Relaxed surfaces of VTe4Cu3 (P3m1)

Miller indices refer to the conventional cell with roughly a = 4.0 Å, c = 14.2 Å. A slab's termination, or an adsorbate's site, needn't be the most stable one. Unless it was free, the lattice is the bulk crystal's, which may come from another functional.

A (0001) slab (6 Cu, 8 Te and 2 V atoms, net moment 0.2 μB), relaxed in r2SCAN+rVV10 with the first 9 atoms held:
16
Lattice="4.0464 0 0 -2.0232 3.5043 0 0 0 39.2164" pbc="T T F"
Cu 0 2.336 11.688
Te 0 2.336 14.234
V 0 0 15.688
Te 2.023 1.168 17.349
Cu 0 2.336 18.364
Te 0 2.336 20.852
Cu 0 0 21.787
Te 0 0 24.297
Cu 0 2.336 25.26
Te 0 2.336 7.26
Cu 0 0 8.204
Te 0 0 10.73
Te 0 2.336 27.838
V 0 0 29.3
Cu 0 2.336 30.529
Te 2.023 1.168 31.396
